Relaxed structures: Fm-3m TiN(100) on Cmcm CaPtO3(001)

7 cells of TiN(100) on 4 of CaPtO3(001), with [01-3] along [3-10]; the film is strained by +3.1% and −4.3% in the plane and +0.6% along its normal. The learned potential PET-MAD placed the film on the substrate, for up to three pairs of terminations. DFT then relaxed up to 6 Å on each side of the interface, with the rest of the substrate held and the rest of the film rigid, and the same atoms of each slab alone.

The interface (24 Ca, 42 N, 72 O, 24 Pt and 42 Ti atoms), relaxed in r2SCAN+rVV10:
204
Lattice="-4.713 4.9245 0 -7.8551 -4.9245 0 0 0 48" pbc="T T F"
O -7.633 -4.387 6.553
O -6.062 0.538 6.553
Ca -6.533 -2.447 6.825
Ca -4.962 2.478 6.825
O -11.001 -1.259 8.134
O -4.717 -1.259 8.134
O -7.808 -1.229 8.146
O -6.237 3.696 8.146
Pt -12.526 0.025 8.444
Pt -6.242 0.025 8.444
Pt -9.386 -0.05 8.505
Pt -3.102 -0.05 8.505
O -6.217 -3.668 8.779
O -7.85 1.229 8.815
O -1.566 1.229 8.815
O -4.646 1.256 8.779
Ca -7.837 -2.506 10.295
Ca -4.721 -2.478 10.25
O -9.42 -0.849 10.329
O -6.299 -0.802 10.313
O -3.136 -0.849 10.329
Ca -6.266 2.418 10.295
Ca -3.15 2.446 10.25
O -4.728 4.122 10.313
O -6.282 -3.662 11.789
O -7.858 1.266 11.798
O -4.711 1.262 11.789
O -1.574 1.266 11.798
Pt -9.426 0 12.133
Pt -6.284 0 12.133
Pt -3.142 0 12.133
Pt 0 0 12.133
O -10.997 -1.271 12.481
O -7.855 -1.271 12.481
O -4.713 -1.271 12.481
O -6.284 3.654 12.481
O -7.855 -4.107 13.972
Ca -9.426 -2.45 13.972
Ca -6.284 -2.45 13.972
O -9.426 0.818 13.972
O -6.284 0.818 13.972
O -3.142 0.818 13.972
Ca -7.855 2.474 13.972
Ca -4.713 2.474 13.972
O -10.997 -1.271 15.464
O -7.855 -1.271 15.464
O -4.713 -1.271 15.464
O -6.284 3.654 15.464
Pt -9.426 0 15.812
Pt -6.284 0 15.812
Pt -3.142 0 15.812
Pt 0 0 15.812
O -6.284 -3.654 16.159
O -7.855 1.271 16.159
O -4.713 1.271 16.159
O -1.571 1.271 16.159
Ca -7.855 -2.474 17.651
Ca -4.713 -2.474 17.651
O -9.426 -0.818 17.651
O -6.284 -0.818 17.651
O -3.142 -0.818 17.651
Ca -6.284 2.45 17.651
Ca -3.142 2.45 17.651
O -4.713 4.107 17.651
O -6.284 -3.654 19.143
O -7.855 1.271 19.143
O -4.713 1.271 19.143
O -1.571 1.271 19.143
Pt -9.426 0 19.49
Pt -6.284 0 19.49
Pt -3.142 0 19.49
Pt 0 0 19.49
O -10.997 -1.271 19.838
O -7.855 -1.271 19.838
O -4.713 -1.271 19.838
O -6.284 3.654 19.838
O -7.855 -4.107 21.329
Ca -9.426 -2.45 21.329
Ca -6.284 -2.45 21.329
O -9.426 0.818 21.329
O -6.284 0.818 21.329
O -3.142 0.818 21.329
Ca -7.855 2.474 21.329
Ca -4.713 2.474 21.329
O -10.997 -1.271 22.821
O -7.855 -1.271 22.821
O -4.713 -1.271 22.821
O -6.284 3.654 22.821
Pt -9.424 0.004 23.19
Pt -6.285 -0.011 23.165
Pt -3.142 0.002 23.154
Pt -4.714 4.915 23.159
O -6.288 -3.664 23.513
O -7.854 1.262 23.514
O -4.713 1.258 23.504
O -1.569 1.266 23.488
O -4.704 4.079 24.939
Ca -7.822 -2.46 25.005
Ca -4.738 -2.449 25.015
O -6.297 -0.825 24.964
O -3.153 -0.811 24.979
Ca -6.248 2.422 25.014
Ca -3.146 2.479 24.985
O -9.414 -0.781 25.106
O -1.513 1.237 26.337
O -7.798 1.288 26.449
O -6.281 -3.618 26.475
O -4.668 1.252 26.485
Pt -3.094 -0.003 26.769
Pt -12.502 0.036 26.906
Pt -9.408 0.118 26.906
Pt -6.23 0.048 26.983
O -6.22 3.685 27.138
O -4.648 -1.188 27.255
O -10.929 -1.129 27.399
O -7.882 -1.123 27.46
Ca -9.425 -2.594 28.211
Ca -7.759 2.565 28.237
O -9.399 1.036 28.748
O -2.874 0.36 28.755
Ti -2.75 0.091 30.487
Ti -9.497 1.353 30.463
N -9.526 -3.112 30.788
N -6.626 -2.451 30.781
N -3.698 -1.766 30.765
N -5.497 3.871 30.802
Ti -7.637 -4.225 30.919
Ti -5.599 -0.7 30.899
N -10.456 -0.352 30.883
N -7.498 0.365 30.851
N -4.619 1.083 30.853
Ti -8.482 -1.356 30.992
Ti -6.468 2.101 31.001
Ti -3.619 2.84 30.975
N -7.635 -4.203 32.917
Ti -3.703 -1.751 32.916
N -8.505 -1.406 32.947
N -5.62 -0.685 32.909
N -2.693 0.01 32.909
N -9.431 1.429 32.93
N -3.613 2.842 32.94
Ti -6.551 -2.479 32.968
Ti -10.404 -0.329 32.982
Ti -7.603 0.416 32.982
Ti -4.515 1.013 32.982
Ti -1.708 1.77 32.959
N -6.491 2.116 32.952
Ti -5.585 3.933 32.978
Ti -7.64 -4.203 35.021
Ti -8.533 -1.38 35.022
Ti -5.585 -0.699 35.019
Ti -6.529 2.133 35.027
Ti -3.577 2.815 35.029
N -9.537 -3.154 35.093
N -6.618 -2.448 35.088
N -3.705 -1.744 35.08
N -10.443 -0.33 35.102
Ti -2.699 0.02 35.082
N -7.516 0.368 35.099
N -4.605 1.07 35.098
Ti -9.436 1.425 35.091
N -5.502 3.885 35.091
N -7.631 -4.206 37.177
Ti -9.54 -3.15 37.209
Ti -6.623 -2.446 37.209
Ti -3.705 -1.743 37.209
N -8.529 -1.392 37.177
N -5.611 -0.688 37.177
Ti -10.438 -0.336 37.209
N -2.694 0.015 37.177
Ti -7.52 0.368 37.209
Ti -4.603 1.071 37.209
N -9.427 1.422 37.177
N -6.509 2.126 37.177
N -3.592 2.829 37.177
Ti -5.501 3.885 37.209
Ti -7.633 -4.207 39.293
N -9.54 -3.151 39.316
N -6.623 -2.448 39.316
N -3.705 -1.744 39.316
Ti -8.531 -1.393 39.293
Ti -5.614 -0.689 39.293
N -10.438 -0.337 39.316
Ti -2.696 0.014 39.293
N -7.52 0.366 39.316
N -4.603 1.07 39.316
Ti -9.429 1.421 39.293
Ti -6.511 2.124 39.293
Ti -3.594 2.828 39.293
N -5.5 3.884 39.316
Ti -9.538 -3.152 41.304
Ti -6.62 -2.449 41.304
Ti -3.703 -1.745 41.304
Ti -10.435 -0.338 41.304
Ti -7.518 0.365 41.304
Ti -4.6 1.069 41.304
Ti -5.498 3.883 41.304
N -7.63 -4.206 41.501
N -8.528 -1.392 41.501
N -5.611 -0.688 41.501
N -2.693 0.015 41.501
N -9.426 1.422 41.501
N -6.508 2.126 41.501
N -3.591 2.829 41.501

The strained slab of Fm-3m TiN(100) alone (42 N and 42 Ti atoms), relaxed in r2SCAN+rVV10:
84
Lattice="-4.713 4.9245 0 -7.8551 -4.9245 0 0 0 24" pbc="T T F"
N -9.525 -3.15 6.644
N -6.607 -2.446 6.644
N -3.69 -1.743 6.644
N -10.423 -0.336 6.644
N -7.505 0.368 6.644
N -4.588 1.071 6.644
N -5.485 3.885 6.644
Ti -7.617 -4.205 6.828
Ti -8.515 -1.391 6.828
Ti -5.597 -0.687 6.828
Ti -2.679 0.016 6.828
Ti -9.412 1.423 6.828
Ti -6.495 2.126 6.828
Ti -3.577 2.83 6.828
N -7.617 -4.205 8.81
N -8.515 -1.391 8.81
N -5.597 -0.687 8.81
N -2.679 0.016 8.81
N -9.412 1.423 8.81
N -6.495 2.127 8.81
N -3.577 2.83 8.81
Ti -9.524 -3.15 8.85
Ti -6.607 -2.446 8.85
Ti -3.689 -1.743 8.85
Ti -10.422 -0.336 8.85
Ti -7.505 0.368 8.85
Ti -4.587 1.071 8.85
Ti -5.485 3.885 8.85
Ti -7.617 -4.205 10.9
Ti -8.515 -1.391 10.9
Ti -5.598 -0.687 10.9
Ti -2.68 0.016 10.9
Ti -9.413 1.423 10.9
Ti -6.495 2.127 10.9
Ti -3.578 2.83 10.9
N -9.525 -3.149 10.969
N -6.607 -2.446 10.969
N -3.69 -1.742 10.969
N -10.423 -0.335 10.969
N -7.505 0.368 10.969
N -4.587 1.072 10.969
N -5.485 3.886 10.969
N -7.616 -4.205 13.046
N -8.514 -1.391 13.046
N -5.596 -0.688 13.046
N -2.679 0.016 13.046
N -9.412 1.423 13.046
N -6.494 2.126 13.046
N -3.576 2.83 13.046
Ti -9.525 -3.149 13.077
Ti -6.607 -2.445 13.077
Ti -3.69 -1.742 13.077
Ti -10.423 -0.335 13.077
Ti -7.505 0.369 13.077
Ti -4.588 1.072 13.077
Ti -5.485 3.886 13.077
Ti -7.618 -4.206 15.161
N -9.525 -3.151 15.184
N -6.607 -2.447 15.184
N -3.69 -1.744 15.184
Ti -8.516 -1.392 15.161
Ti -5.598 -0.689 15.161
N -10.423 -0.337 15.184
Ti -2.681 0.015 15.161
N -7.505 0.367 15.184
N -4.588 1.07 15.184
Ti -9.414 1.422 15.161
Ti -6.496 2.125 15.161
Ti -3.578 2.829 15.161
N -5.485 3.884 15.184
Ti -9.523 -3.152 17.172
Ti -6.605 -2.448 17.172
Ti -3.687 -1.745 17.172
Ti -10.42 -0.338 17.172
Ti -7.503 0.366 17.172
Ti -4.585 1.069 17.172
Ti -5.483 3.883 17.172
N -7.615 -4.205 17.369
N -8.513 -1.391 17.369
N -5.596 -0.688 17.369
N -2.678 0.016 17.369
N -9.411 1.423 17.369
N -6.493 2.126 17.369
N -3.576 2.83 17.369
